Crystal record: Ag4Al3GaSe8 (P1)

Ag4Al3GaSe8 was built from AgAlS2 (Pna21; itself a constructed crystal) by replacing S by Se, then replacing 25% of the Al by Ga in an ordered pattern.

We optimised the atoms and lattice with plane-wave HSE06 in our DFT code. We then ran r2SCAN+SOC (our DFT code) on the result. For comparison we relaxed it with r2SCAN (our DFT code).

Computing times, on virtual CPUs of a shared AMD EPYC server
Method | k-points | One run
HSE06 (our DFT code) | 4×3×4 | 5.4 min on 6 CPUs
r2SCAN (our DFT code) | 4×3×4 | 2 min on 2 CPUs
MS-B86bl (VASP) | 4×3×4 | not given
r2SCAN+SOC (our DFT code) | 4×3×4 | 4.1 min on 6 CPUs
r2SCANh (VASP) | 2×2×2 | not given
One run is the wall time to compute the 16-atom cell from scratch, at fixed geometry with those k-points, plus any analysis of its bands, orbitals and charges, which differs between methods.

Property | Method and value
Band gap (eV) | HSE06 gives 2.17, r2SCAN gives 1.64, r2SCAN+SOC gives 1.59
Formation energy (eV/atom) | HSE06 gives −0.719, r2SCAN gives −0.688
Volume per atom (Å³) | HSE06 gives 24.97, r2SCAN gives 24.76
Harmonic-mean electron mass (m_e) | HSE06 gives 0.159, r2SCAN gives 0.155, r2SCAN+SOC gives 0.154

In HSE06 the gap is direct. LDA in the program VASP disagrees on the band gap, giving 0.91 eV. PBEsol in our DFT code disagrees on the band gap, giving 0.97 eV.

At 0 K, the machine-learned potential PET-OMAD-S finds no imaginary vibration in a supercell of 64 atoms.

The crystal is triclinic, P1 (No. 1), with a = 6.787 Å, b = 6.987 Å, c = 8.425 Å, α = 90.1°, β = 90.1°, γ = 90.1°. Its sites are Ga (0.008, 0.070, 0.627); Al (0.508, 0.931, 0.375), (0.508, 0.430, 0.126), (0.008, 0.570, 0.874); Se (0.650, 0.058, 0.612), (0.153, 0.942, 0.389), (0.154, 0.443, 0.109), (0.654, 0.555, 0.890), (0.610, 0.101, 0.142), (0.112, 0.899, 0.862), (0.111, 0.403, 0.639), (0.611, 0.601, 0.359); Ag (0.001, 0.092, 0.124), (0.503, 0.906, 0.878), (0.501, 0.410, 0.621), (0.001, 0.590, 0.375).